Relaxed structures from a DFT study of octafluorocyclobutane adsorbed on α-quartz SiO2(0001) with 9.7 geminal silanols per nm²

They can include metastable forms and reference structures, such as a clean host or a free molecule. Learned potentials proposed many of the starting structures, and made any amorphous part.

A slab (C4F8H28O84Si35), relaxed in r2SCAN+rVV10 with the first 56 atoms held:
159
Lattice="12.8783 0 0 -6.4392 11.153 0 0 0 30" pbc="T T F"
O 4.898 0.035 5
H 0.004 0.703 5.009
O 0.299 1.628 5
H 8.283 2.296 5.009
O 8.578 3.221 5
H 3.683 3.89 5.009
O 3.978 4.815 5
H -0.916 5.483 5.009
O -0.621 6.408 5
H 7.363 7.076 5.009
O 7.658 8.001 5
H 2.764 8.669 5.009
O 3.058 9.595 5
H -1.836 10.263 5.009
H 6.634 0.006 5.192
H 2.035 1.599 5.192
H 10.314 3.192 5.192
H 5.714 4.786 5.192
H 1.115 6.379 5.192
H -3.485 7.972 5.192
H 4.794 9.565 5.192
O 7.541 0.274 5.441
O 2.942 1.867 5.441
O -1.658 3.46 5.441
O 6.621 5.053 5.441
O 2.022 6.647 5.441
O -2.578 8.24 5.441
O 5.701 9.833 5.441
Si 4.106 0.968 6.098
Si -0.493 2.562 6.098
Si 7.786 4.155 6.098
Si 3.187 5.748 6.098
Si -1.413 7.341 6.098
Si 6.866 8.935 6.098
Si 2.267 10.528 6.098
O 9.677 0.513 6.697
O 5.077 2.107 6.697
O 0.478 3.7 6.697
O 8.757 5.293 6.697
O 4.157 6.887 6.697
O -0.442 8.48 6.697
O -5.042 10.073 6.697
O -0.869 1.538 7.291
O 7.41 3.131 7.291
O 2.81 4.724 7.291
O -1.789 6.317 7.291
O 6.49 7.911 7.291
O 1.891 9.504 7.291
O -2.709 11.097 7.291
Si 10.744 0.739 7.89
Si 6.144 2.333 7.89
Si 1.545 3.926 7.89
Si -3.054 5.519 7.89
Si 5.224 7.113 7.89
Si 0.625 8.706 7.89
Si -3.974 10.299 7.89
O 6.622 0.914 8.483
O 2.017 2.505 8.482
O 10.298 4.1 8.485
O 5.697 5.693 8.485
O 1.097 7.287 8.487
O -3.502 8.879 8.486
O 4.775 10.472 8.487
O 10.065 1.574 9.095
O 5.467 3.167 9.096
O 0.867 4.761 9.095
O 9.145 6.354 9.095
O 4.544 7.947 9.095
O -0.053 9.542 9.095
O -4.652 11.134 9.095
Si 1.747 1.476 9.698
Si 10.026 3.068 9.699
Si 5.427 4.662 9.699
Si 0.828 6.255 9.701
Si -3.773 7.848 9.7
Si 4.504 9.44 9.7
Si -0.089 11.037 9.697
O 4.897 0.099 10.369
O 0.295 1.683 10.374
O 8.574 3.278 10.374
O 3.975 4.869 10.375
O -0.624 6.463 10.377
O 7.653 8.055 10.376
O 3.052 9.646 10.378
O 7.49 0.119 10.819
O 2.89 1.718 10.815
O -1.711 3.303 10.82
O 6.57 4.9 10.818
O 1.97 6.49 10.821
O -2.63 8.084 10.819
O 5.646 9.675 10.82
Si 4.188 1.035 11.481
Si -0.412 2.624 11.485
Si 7.869 4.22 11.483
Si 3.268 5.808 11.487
Si -1.332 7.404 11.487
Si 6.945 8.995 11.486
Si 2.347 10.589 11.488
O 9.859 0.528 11.992
O 5.253 2.13 11.996
O 0.655 3.721 11.988
O 8.938 5.314 11.989
O 4.338 6.902 11.992
O -0.264 8.5 11.992
O -4.867 10.093 11.989
O 3.737 0.194 12.783
O -0.858 1.792 12.798
O 7.42 3.39 12.796
O 2.821 4.977 12.799
O -1.78 6.574 12.8
O 6.498 8.166 12.799
O 1.895 9.763 12.802
Si 10.771 0.887 13.285
Si 6.175 2.48 13.283
Si 1.571 4.069 13.282
Si -3.029 5.667 13.284
Si 5.249 7.26 13.285
Si 0.647 8.854 13.287
Si -3.946 10.443 13.278
O 6.924 1.227 13.981
O 2.311 2.812 13.98
O -2.289 4.416 13.993
O 5.992 6.011 13.998
O 1.391 7.604 13.995
O -3.197 9.189 13.974
O 5.072 10.791 13.999
H 6.508 0.367 14.186
H 1.901 1.948 14.181
H 10.181 3.548 14.182
H 5.585 5.143 14.189
H 0.983 6.736 14.185
H -3.61 8.327 14.181
H 4.663 9.923 14.186
O 1.572 0.179 14.298
H 8.893 1.589 14.284
O 9.847 1.785 14.292
H 4.309 3.176 14.31
O 5.262 3.374 14.307
H -0.303 4.77 14.29
O 0.652 4.964 14.297
H 7.972 6.369 14.287
O 8.926 6.562 14.296
H 3.371 7.962 14.285
O 4.325 8.158 14.294
H -1.238 9.563 14.264
O -0.281 9.744 14.3
H -5.821 11.139 14.292
F 4.283 0.741 15.543
F 3.485 2.977 16.803
C 4.585 0.768 16.856
F 5.897 0.642 17.024
F -3.372 9.982 16.976
F 1.665 1.092 17.372
C 3.899 1.979 17.581
C -2.766 10.939 17.673
C 2.783 1.005 18.105
F 4.658 2.451 18.578
F -2.109 10.411 18.715
F 2.494 1.089 19.401

A slab (C4F8H28O84Si35), relaxed in r2SCAN+rVV10 with the first 56 atoms held:
159
Lattice="12.8783 0 0 -6.4392 11.153 0 0 0 30" pbc="T T F"
O 4.898 0.035 5
H 0.004 0.703 5.009
O 0.299 1.628 5
H 8.283 2.296 5.009
O 8.578 3.221 5
H 3.683 3.89 5.009
O 3.978 4.815 5
H -0.916 5.483 5.009
O -0.621 6.408 5
H 7.363 7.076 5.009
O 7.658 8.001 5
H 2.764 8.669 5.009
O 3.058 9.595 5
H -1.836 10.263 5.009
H 6.634 0.006 5.192
H 2.035 1.599 5.192
H 10.314 3.192 5.192
H 5.714 4.786 5.192
H 1.115 6.379 5.192
H -3.485 7.972 5.192
H 4.794 9.565 5.192
O 7.541 0.274 5.441
O 2.942 1.867 5.441
O -1.658 3.46 5.441
O 6.621 5.053 5.441
O 2.022 6.647 5.441
O -2.578 8.24 5.441
O 5.701 9.833 5.441
Si 4.106 0.968 6.098
Si -0.493 2.562 6.098
Si 7.786 4.155 6.098
Si 3.187 5.748 6.098
Si -1.413 7.341 6.098
Si 6.866 8.935 6.098
Si 2.267 10.528 6.098
O 9.677 0.513 6.697
O 5.077 2.107 6.697
O 0.478 3.7 6.697
O 8.757 5.293 6.697
O 4.157 6.887 6.697
O -0.442 8.48 6.697
O -5.042 10.073 6.697
O -0.869 1.538 7.291
O 7.41 3.131 7.291
O 2.81 4.724 7.291
O -1.789 6.317 7.291
O 6.49 7.911 7.291
O 1.891 9.504 7.291
O -2.709 11.097 7.291
Si 10.744 0.739 7.89
Si 6.144 2.333 7.89
Si 1.545 3.926 7.89
Si -3.054 5.519 7.89
Si 5.224 7.113 7.89
Si 0.625 8.706 7.89
Si -3.974 10.299 7.89
O 6.617 0.914 8.486
O 2.018 2.507 8.488
O 10.306 4.1 8.481
O 5.696 5.693 8.483
O 1.096 7.286 8.487
O -3.501 8.879 8.484
O 4.777 10.472 8.486
O 10.067 1.575 9.095
O 5.466 3.168 9.096
O 0.864 4.761 9.094
O 9.146 6.352 9.097
O 4.544 7.948 9.095
O -0.053 9.542 9.095
O -4.655 11.133 9.094
Si 1.743 1.473 9.699
Si 10.03 3.071 9.695
Si 5.425 4.663 9.698
Si 0.823 6.254 9.7
Si -3.773 7.848 9.698
Si 4.505 9.442 9.7
Si -0.094 11.036 9.7
O 4.893 0.093 10.375
O 0.289 1.682 10.37
O 8.575 3.29 10.359
O 3.972 4.87 10.37
O -0.629 6.461 10.376
O 7.651 8.056 10.369
O 3.053 9.654 10.376
O 7.486 0.119 10.822
O 2.88 1.704 10.824
O -1.712 3.305 10.822
O 6.567 4.904 10.817
O 1.964 6.488 10.821
O -2.633 8.085 10.819
O 5.646 9.676 10.82
Si 4.18 1.025 11.488
Si -0.413 2.621 11.485
Si 7.864 4.216 11.478
Si 3.266 5.809 11.482
Si -1.336 7.403 11.486
Si 6.946 8.994 11.482
Si 2.345 10.591 11.489
O 9.851 0.534 11.998
O 5.237 2.127 12.001
O 0.661 3.713 11.988
O 8.928 5.308 12.003
O 4.333 6.907 11.984
O -0.264 8.496 11.99
O -4.864 10.088 11.989
O 3.738 0.187 12.798
O -0.858 1.789 12.797
O 7.415 3.361 12.769
O 2.823 4.977 12.796
O -1.788 6.577 12.799
O 6.501 8.161 12.794
O 1.897 9.757 12.798
Si 10.772 0.884 13.287
Si 6.172 2.466 13.282
Si 1.574 4.07 13.281
Si -3.027 5.66 13.289
Si 5.251 7.253 13.276
Si 0.65 8.848 13.284
Si -3.953 10.439 13.284
O 6.915 1.21 13.978
O 2.316 2.82 13.991
O -2.264 4.412 13.983
O 5.999 5.996 13.967
O 1.394 7.596 13.989
O -3.215 9.187 13.995
O 5.077 10.782 13.987
H 6.504 0.347 14.181
H 1.906 1.954 14.183
H 10.202 3.553 14.201
H 5.588 5.136 14.18
H 0.985 6.729 14.181
H -3.625 8.323 14.195
H 4.666 9.917 14.183
O 1.565 0.186 14.294
H 8.905 1.596 14.305
O 9.861 1.78 14.309
H 4.306 3.172 14.296
O 5.263 3.353 14.319
H -0.305 4.77 14.281
O 0.649 4.966 14.29
H 7.974 6.354 14.284
O 8.93 6.54 14.318
H 3.377 7.949 14.286
O 4.332 8.142 14.296
H -1.227 9.546 14.289
O -0.273 9.739 14.299
H -5.828 11.145 14.286
F 7.969 3.88 15.432
C 7.71 4.171 16.712
F 6.875 5.212 16.787
F 7.553 1.788 17.037
F 10.063 3.802 17.086
C 7.245 2.964 17.6
C 8.967 4.346 17.634
F 5.971 2.975 17.983
F 9.223 5.585 18.047
C 8.302 3.385 18.684
F 9.073 2.411 19.162
F 7.737 4.066 19.69

A slab (C4F8H28O84Si35), relaxed in r2SCAN+rVV10 with the first 56 atoms held:
159
Lattice="12.8783 0 0 -6.4392 11.153 0 0 0 30" pbc="T T F"
O 4.898 0.035 5
H 0.004 0.703 5.009
O 0.299 1.628 5
H 8.283 2.296 5.009
O 8.578 3.221 5
H 3.683 3.89 5.009
O 3.978 4.815 5
H -0.916 5.483 5.009
O -0.621 6.408 5
H 7.363 7.076 5.009
O 7.658 8.001 5
H 2.764 8.669 5.009
O 3.058 9.595 5
H -1.836 10.263 5.009
H 6.634 0.006 5.192
H 2.035 1.599 5.192
H 10.314 3.192 5.192
H 5.714 4.786 5.192
H 1.115 6.379 5.192
H -3.485 7.972 5.192
H 4.794 9.565 5.192
O 7.541 0.274 5.441
O 2.942 1.867 5.441
O -1.658 3.46 5.441
O 6.621 5.053 5.441
O 2.022 6.647 5.441
O -2.578 8.24 5.441
O 5.701 9.833 5.441
Si 4.106 0.968 6.098
Si -0.493 2.562 6.098
Si 7.786 4.155 6.098
Si 3.187 5.748 6.098
Si -1.413 7.341 6.098
Si 6.866 8.935 6.098
Si 2.267 10.528 6.098
O 9.677 0.513 6.697
O 5.077 2.107 6.697
O 0.478 3.7 6.697
O 8.757 5.293 6.697
O 4.157 6.887 6.697
O -0.442 8.48 6.697
O -5.042 10.073 6.697
O -0.869 1.538 7.291
O 7.41 3.131 7.291
O 2.81 4.724 7.291
O -1.789 6.317 7.291
O 6.49 7.911 7.291
O 1.891 9.504 7.291
O -2.709 11.097 7.291
Si 10.744 0.739 7.89
Si 6.144 2.333 7.89
Si 1.545 3.926 7.89
Si -3.054 5.519 7.89
Si 5.224 7.113 7.89
Si 0.625 8.706 7.89
Si -3.974 10.299 7.89
O 6.623 0.914 8.483
O 2.015 2.505 8.482
O 10.298 4.1 8.487
O 5.697 5.693 8.484
O 1.097 7.286 8.486
O -3.502 8.879 8.486
O 4.775 10.473 8.489
O 10.066 1.575 9.095
O 5.466 3.167 9.096
O 0.867 4.761 9.096
O 9.145 6.354 9.095
O 4.544 7.947 9.095
O -0.052 9.542 9.096
O -4.652 11.133 9.096
Si 1.747 1.476 9.698
Si 10.027 3.068 9.7
Si 5.427 4.662 9.699
Si 0.828 6.255 9.7
Si -3.773 7.848 9.7
Si 4.504 9.44 9.701
Si -0.089 11.037 9.697
O 4.897 0.099 10.367
O 0.295 1.682 10.375
O 8.575 3.277 10.375
O 3.975 4.869 10.374
O -0.623 6.466 10.378
O 7.654 8.056 10.377
O 3.052 9.646 10.379
O 7.49 0.118 10.82
O 2.891 1.72 10.813
O -1.71 3.303 10.821
O 6.57 4.899 10.818
O 1.971 6.491 10.82
O -2.63 8.083 10.82
O 5.645 9.673 10.823
Si 4.187 1.036 11.479
Si -0.411 2.622 11.486
Si 7.868 4.218 11.484
Si 3.268 5.809 11.485
Si -1.332 7.404 11.488
Si 6.944 8.994 11.488
Si 2.346 10.588 11.489
O 9.859 0.527 11.992
O 5.252 2.13 11.994
O 0.659 3.717 11.99
O 8.937 5.314 11.989
O 4.338 6.903 11.99
O -0.268 8.502 11.998
O -4.872 10.094 11.995
O 3.735 0.194 12.78
O -0.858 1.792 12.799
O 7.419 3.391 12.797
O 2.821 4.98 12.798
O -1.779 6.57 12.799
O 6.499 8.162 12.801
O 1.895 9.761 12.803
Si 10.772 0.885 13.285
Si 6.175 2.478 13.283
Si 1.576 4.067 13.282
Si -3.029 5.664 13.283
Si 5.248 7.258 13.285
Si 0.648 8.853 13.29
Si -3.944 10.44 13.28
O 6.929 1.222 13.968
O 2.326 2.813 13.977
O -2.288 4.412 13.991
O 5.986 6.007 13.998
O 1.393 7.599 13.992
O -3.193 9.185 13.973
O 5.074 10.788 13.996
H 6.508 0.367 14.186
H 1.914 1.956 14.2
H 10.18 3.545 14.182
H 5.577 5.139 14.19
H 0.983 6.734 14.188
H -3.606 8.323 14.178
H 4.664 9.921 14.186
O 1.575 0.163 14.315
H 8.893 1.586 14.283
O 9.847 1.781 14.295
H 4.306 3.167 14.308
O 5.26 3.366 14.308
H -0.302 4.762 14.287
O 0.653 4.954 14.301
H 7.974 6.366 14.289
O 8.928 6.56 14.296
H 3.371 7.961 14.284
O 4.324 8.157 14.293
H -1.23 9.553 14.285
O -0.274 9.74 14.312
H -5.82 11.134 14.287
F 4.234 0.666 15.563
C 4.131 0.315 16.86
F 2.251 1.917 16.887
F 6.388 1.291 17.019
F -2.507 10.159 16.964
F 4.538 3.193 17.465
C 3.128 1.246 17.628
C 5.309 0.92 17.703
C 4.349 2.071 18.172
F 2.499 0.584 18.609
F 5.653 0.116 18.718
F 4.345 2.341 19.475

A slab (C4F8H28O84Si35), relaxed in r2SCAN+rVV10 with the first 56 atoms held:
159
Lattice="12.8783 0 0 -6.4392 11.153 0 0 0 30" pbc="T T F"
O 4.898 0.035 5
H 0.004 0.703 5.009
O 0.299 1.628 5
H 8.283 2.296 5.009
O 8.578 3.221 5
H 3.683 3.89 5.009
O 3.978 4.815 5
H -0.916 5.483 5.009
O -0.621 6.408 5
H 7.363 7.076 5.009
O 7.658 8.001 5
H 2.764 8.669 5.009
O 3.058 9.595 5
H -1.836 10.263 5.009
H 6.634 0.006 5.192
H 2.035 1.599 5.192
H 10.314 3.192 5.192
H 5.714 4.786 5.192
H 1.115 6.379 5.192
H -3.485 7.972 5.192
H 4.794 9.565 5.192
O 7.541 0.274 5.441
O 2.942 1.867 5.441
O -1.658 3.46 5.441
O 6.621 5.053 5.441
O 2.022 6.647 5.441
O -2.578 8.24 5.441
O 5.701 9.833 5.441
Si 4.106 0.968 6.098
Si -0.493 2.562 6.098
Si 7.786 4.155 6.098
Si 3.187 5.748 6.098
Si -1.413 7.341 6.098
Si 6.866 8.935 6.098
Si 2.267 10.528 6.098
O 9.677 0.513 6.697
O 5.077 2.107 6.697
O 0.478 3.7 6.697
O 8.757 5.293 6.697
O 4.157 6.887 6.697
O -0.442 8.48 6.697
O -5.042 10.073 6.697
O -0.869 1.538 7.291
O 7.41 3.131 7.291
O 2.81 4.724 7.291
O -1.789 6.317 7.291
O 6.49 7.911 7.291
O 1.891 9.504 7.291
O -2.709 11.097 7.291
Si 10.744 0.739 7.89
Si 6.144 2.333 7.89
Si 1.545 3.926 7.89
Si -3.054 5.519 7.89
Si 5.224 7.113 7.89
Si 0.625 8.706 7.89
Si -3.974 10.299 7.89
O 6.616 0.914 8.489
O 2.018 2.506 8.485
O 10.296 4.1 8.487
O 5.697 5.694 8.487
O 1.098 7.286 8.487
O -3.495 8.88 8.484
O 4.777 10.472 8.484
O 10.064 1.574 9.095
O 5.464 3.169 9.095
O 0.863 4.76 9.094
O 9.146 6.354 9.095
O 4.545 7.947 9.095
O -0.054 9.541 9.095
O -4.653 11.133 9.095
Si 1.746 1.475 9.698
Si 10.024 3.068 9.7
Si 5.424 4.662 9.7
Si 0.822 6.253 9.698
Si -3.772 7.849 9.697
Si 4.504 9.442 9.698
Si -0.094 11.035 9.702
O 4.892 0.088 10.377
O 0.292 1.682 10.37
O 8.572 3.279 10.376
O 3.97 4.871 10.373
O -0.634 6.462 10.368
O 7.65 8.063 10.361
O 3.05 9.649 10.371
O 7.487 0.116 10.824
O 2.887 1.711 10.82
O -1.714 3.301 10.823
O 6.564 4.895 10.824
O 1.958 6.484 10.825
O -2.637 8.081 10.825
O 5.645 9.681 10.819
Si 4.184 1.029 11.487
Si -0.414 2.619 11.484
Si 7.863 4.215 11.489
Si 3.26 5.806 11.486
Si -1.336 7.398 11.485
Si 6.944 8.995 11.479
Si 2.346 10.585 11.487
O 9.858 0.522 11.994
O 5.254 2.123 11.992
O 0.655 3.714 11.989
O 8.929 5.311 11.999
O 4.321 6.908 11.991
O -0.264 8.491 11.989
O -4.867 10.088 11.993
O 3.732 0.202 12.8
O -0.858 1.785 12.796
O 7.417 3.38 12.8
O 2.819 4.969 12.798
O -1.779 6.563 12.796
O 6.496 8.151 12.779
O 1.898 9.751 12.797
Si 10.775 0.875 13.284
Si 6.169 2.472 13.286
Si 1.568 4.064 13.283
Si -3.026 5.657 13.287
Si 5.249 7.251 13.277
Si 0.649 8.845 13.283
Si -3.948 10.437 13.283
O 6.912 1.219 13.99
O 2.307 2.81 13.99
O -2.284 4.402 13.988
O 5.989 5.992 13.971
O 1.389 7.595 13.994
O -3.187 9.184 13.97
O 5.087 10.779 13.988
H 6.501 0.352 14.181
H 1.895 1.946 14.185
H 10.185 3.536 14.183
H 5.575 5.131 14.177
H 0.98 6.728 14.184
H -3.602 8.322 14.173
H 4.681 9.914 14.196
O 1.566 0.161 14.31
H 8.899 1.573 14.29
O 9.853 1.766 14.301
H 4.294 3.168 14.293
O 5.247 3.363 14.303
H -0.307 4.764 14.286
O 0.647 4.959 14.296
H 7.986 6.366 14.307
O 8.942 6.552 14.312
H 3.382 7.955 14.294
O 4.337 8.146 14.301
H -1.23 9.548 14.279
O -0.275 9.742 14.292
H -5.828 11.121 14.282
F 7.115 8.543 15.556
F 7.097 6.158 16.798
C 7.413 8.605 16.868
F -4.268 9.155 17.038
F 5.336 9.923 16.993
F 4.763 7.328 17.411
C 7.168 7.23 17.585
C 6.231 9.227 17.691
C 5.8 7.78 18.127
F 8.05 7.025 18.571
F 6.674 9.948 18.729
F 5.575 7.605 19.427
